Relaxed crystal structures

BiSb3F20 (C2), relaxed in r2SCAN+rVV10:
{"group": "C2", "cell": {"a": 9.382, "b": 14.027, "c": 4.917, "beta": 99.61}, "sites": [["Bi", "2a", 0, -0.0004, 0], ["Sb", "2a", 0, 0.4208, 0], ["Sb", "4c", 0.24, 0.715, 0.2441], ["F", "4c", 0.1119, 0.4056, 0.3445], ["F", "4c", 0.119, 0.3097, 0.887], ["F", "4c", 0.1213, 0.0229, 0.3567], ["F", "4c", 0.1228, 0.1221, 0.8799], ["F", "4c", 0.126, 0.5054, 0.8733], ["F", "4c", 0.1294, 0.6168, 0.3509], ["F", "4c", 0.1313, 0.2167, 0.4253], ["F", "4c", 0.1329, 0.9156, 0.8457], ["F", "4c", 0.1337, 0.8183, 0.3381], ["F", "4c", 0.146, 0.7152, 0.8808]]}

AgBiF4 (P4/mmm), relaxed in r2SCAN+rVV10:
{"group": "P4/mmm", "cell": {"a": 3.941, "c": 5.767}, "sites": [["Ag", "1a", 0, 0, 0], ["Bi", "1d", 0.5, 0.5, 0.5], ["F", "4i", 0, 0.5, 0.2718]]}

AgBiF4 (I41/amd), relaxed in r2SCAN+rVV10:
{"group": "I4_1/amd", "origin": 2, "cell": {"a": 5.673, "c": 11.105}, "sites": [["Ag", "4a", 0, 0.75, 0.125], ["Bi", "4b", 0, 0.25, 0.375], ["F", "16f", 0.2713, 0, 0]]}

BaBi2F8 (C2/m), relaxed in r2SCAN+rVV10:
{"group": "C2/m", "cell": {"a": 7.152, "b": 10.755, "c": 4.347, "beta": 101.15}, "sites": [["Ba", "2a", 0, 0, 0], ["Bi", "4h", 0, 0.3237, 0.5], ["F", "4g", 0, 0.2504, 0], ["F", "4i", 0.3824, 0, 0.2039], ["F", "8j", 0.1859, 0.1356, 0.5665]]}

BaLa2F8 (C2/m), relaxed in r2SCAN+rVV10:
{"group": "C2/m", "cell": {"a": 7.309, "b": 10.979, "c": 4.409, "beta": 102.07}, "sites": [["Ba", "2a", 0, 0, 0], ["La", "4h", 0, 0.3232, 0.5], ["F", "4g", 0, 0.2439, 0], ["F", "4i", 0.3768, 0, 0.2], ["F", "8j", 0.1864, 0.1348, 0.568]]}

BaPm2F8 (C2/m), relaxed in r2SCAN+rVV10:
{"group": "C2/m", "cell": {"a": 7.138, "b": 10.699, "c": 4.333, "beta": 101.17}, "sites": [["Ba", "2a", 0, 0, 0], ["Pm", "4h", 0, 0.3233, 0.5], ["F", "4g", 0, 0.2508, 0], ["F", "4i", 0.3838, 0, 0.2084], ["F", "8j", 0.1869, 0.1368, 0.5659]]}

NaBiF6 (R-3), relaxed in r2SCAN+rVV10:
{"group": "R-3", "cell": {"a": 5.153, "c": 15.357}, "sites": [["Na", "3a", 0, 0, 0], ["Bi", "3b", 0, 0, 0.5], ["F", "18f", -0.0026, 0.3138, 0.5763]]}
